Relaxed structures: Fd-3m Ge(110) on Immm Na2PtO2(001)

2 cells of Ge(110) on 3 of Na2PtO2(001), with [001] along [110]; the film is strained by −1.8% and −4.0% in the plane and +2.1% along its normal. The learned potential PET-MAD placed the film on the substrate, for up to three pairs of terminations. DFT then relaxed up to 6 Å on each side of the interface, with the rest of the substrate held and the rest of the film rigid, and the same atoms of each slab alone.

The interface (Ge44H4Na24O24Pt12), relaxed in r2SCAN+rVV10:
108
Lattice="3.1359 4.5388 0 -6.2719 4.5388 0 0 0 56" pbc="T T F"
Na -0.001 0.01 7.186
Na -3.137 4.548 7.186
Na -0.001 4.549 7.186
O -3.131 2.278 7.356
O 0.005 2.278 7.356
O -3.131 6.817 7.356
Pt -1.564 2.269 8.656
Pt -4.7 6.808 8.656
Pt -1.564 6.808 8.656
O -3.131 2.271 9.989
O 0.005 2.271 9.989
O -3.131 6.81 9.989
Na -3.139 4.54 10.374
Na -0.003 4.54 10.374
Na 3.133 4.54 10.374
Na -1.562 2.269 11.722
Na -4.698 6.808 11.722
Na -1.562 6.808 11.722
O -4.704 4.539 12.076
O -1.568 4.539 12.076
O 1.568 4.539 12.076
Pt 0 0 13.401
Pt -3.136 4.539 13.401
Pt 0 4.539 13.401
O -4.704 4.539 14.726
O -1.568 4.539 14.726
O 1.568 4.539 14.726
Na -1.568 2.269 15.047
Na 1.568 2.269 15.047
Na -1.568 6.808 15.047
Na 0 0 16.431
Na -3.136 4.539 16.431
Na 0 4.539 16.431
O -3.136 2.269 16.752
O 0 2.269 16.752
O -3.136 6.808 16.752
Pt -1.568 2.269 18.077
Pt 1.568 2.269 18.077
Pt -1.568 6.808 18.077
O -3.136 2.271 19.392
O 0.001 2.271 19.393
O -3.137 6.81 19.393
Na 0.001 0.001 19.719
Na -3.137 4.541 19.718
Na 0.002 4.54 19.717
Na -1.568 2.274 21.116
Na 1.568 2.272 21.133
Na -1.568 6.809 21.12
O -4.706 4.536 21.433
O -1.568 4.542 21.43
O 1.57 4.546 21.432
Pt 0 0.005 22.75
Pt -3.136 4.54 22.743
Pt 0 4.55 22.743
O -4.696 4.537 24.012
O -1.568 4.551 24.017
O 1.56 4.557 24.011
Na -1.557 2.308 24.464
Na -1.593 6.789 24.488
Na 1.558 2.277 24.56
Ge -0.111 1.289 26.919
Ge -3.074 7.889 26.904
Ge -3.875 3.27 27.568
Ge 0.678 5.884 27.552
Ge 0.324 2.188 29.189
Ge -3.48 6.978 29.183
Ge -0.38 4.503 29.257
Ge -2.79 4.657 29.255
Ge -0.38 1.188 31.3
Ge -3.521 3.467 31.287
Ge 0.352 5.699 31.287
Ge -2.788 7.976 31.3
Ge 0.354 2.3 33.335
Ge -2.781 4.569 33.335
Ge -0.388 4.597 33.336
Ge -3.524 6.867 33.336
Ge -0.388 1.193 35.379
Ge -3.524 3.462 35.379
Ge 0.354 5.704 35.379
Ge -2.781 7.973 35.379
Ge 0.354 2.3 37.422
Ge -2.781 4.569 37.422
Ge -0.388 4.597 37.422
Ge -3.524 6.867 37.422
Ge -0.388 1.193 39.466
Ge -3.524 3.462 39.466
Ge 0.354 5.704 39.465
Ge -2.781 7.973 39.465
Ge 0.354 2.3 41.509
Ge -2.781 4.569 41.509
Ge -0.388 4.597 41.509
Ge -3.524 6.867 41.509
Ge -0.385 1.192 43.547
Ge -3.521 3.461 43.547
Ge 0.357 5.704 43.546
Ge -2.779 7.973 43.546
Ge 0.355 2.294 45.589
Ge -2.781 4.564 45.589
Ge -0.382 4.598 45.587
Ge -3.518 6.867 45.587
Ge -0.388 1.184 47.617
Ge -3.523 3.453 47.617
Ge 0.358 5.71 47.614
Ge -2.777 7.979 47.614
H 0.181 1.95 48.824
H -2.955 4.219 48.824
H -0.211 4.943 48.819
H -3.347 7.212 48.819

The strained slab of Fd-3m Ge(110) alone (Ge44H4), relaxed in r2SCAN+rVV10:
48
Lattice="3.1359 4.5388 0 -6.2719 4.5388 0 0 0 35.84" pbc="T T F"
Ge -0.145 1.417 6.92
Ge -3.281 3.686 6.92
Ge 0.701 6.068 7.737
Ge -2.435 8.337 7.737
Ge 0.319 2.3 9.271
Ge -2.817 4.569 9.271
Ge -0.388 4.624 9.354
Ge -3.524 6.893 9.354
Ge -0.381 1.219 11.366
Ge -3.517 3.488 11.366
Ge 0.355 5.726 11.414
Ge -2.78 7.996 11.414
Ge 0.351 2.31 13.434
Ge -2.785 4.579 13.434
Ge -0.392 4.607 13.434
Ge -3.528 6.877 13.434
Ge -0.392 1.203 15.477
Ge -3.528 3.473 15.477
Ge 0.351 5.714 15.477
Ge -2.785 7.983 15.477
Ge 0.351 2.31 17.52
Ge -2.785 4.579 17.52
Ge -0.392 4.607 17.521
Ge -3.528 6.877 17.521
Ge -0.392 1.203 19.564
Ge -3.528 3.473 19.564
Ge 0.351 5.714 19.564
Ge -2.785 7.983 19.564
Ge 0.351 2.31 21.607
Ge -2.785 4.579 21.607
Ge -0.392 4.607 21.607
Ge -3.528 6.877 21.607
Ge -0.389 1.202 23.645
Ge -3.525 3.471 23.645
Ge 0.353 5.714 23.644
Ge -2.783 7.983 23.644
Ge 0.351 2.304 25.687
Ge -2.785 4.574 25.687
Ge -0.386 4.608 25.685
Ge -3.522 6.877 25.685
Ge -0.391 1.194 27.715
Ge -3.527 3.463 27.715
Ge 0.355 5.72 27.713
Ge -2.781 7.99 27.713
H 0.177 1.96 28.922
H -2.959 4.229 28.922
H -0.215 4.953 28.917
H -3.351 7.223 28.917
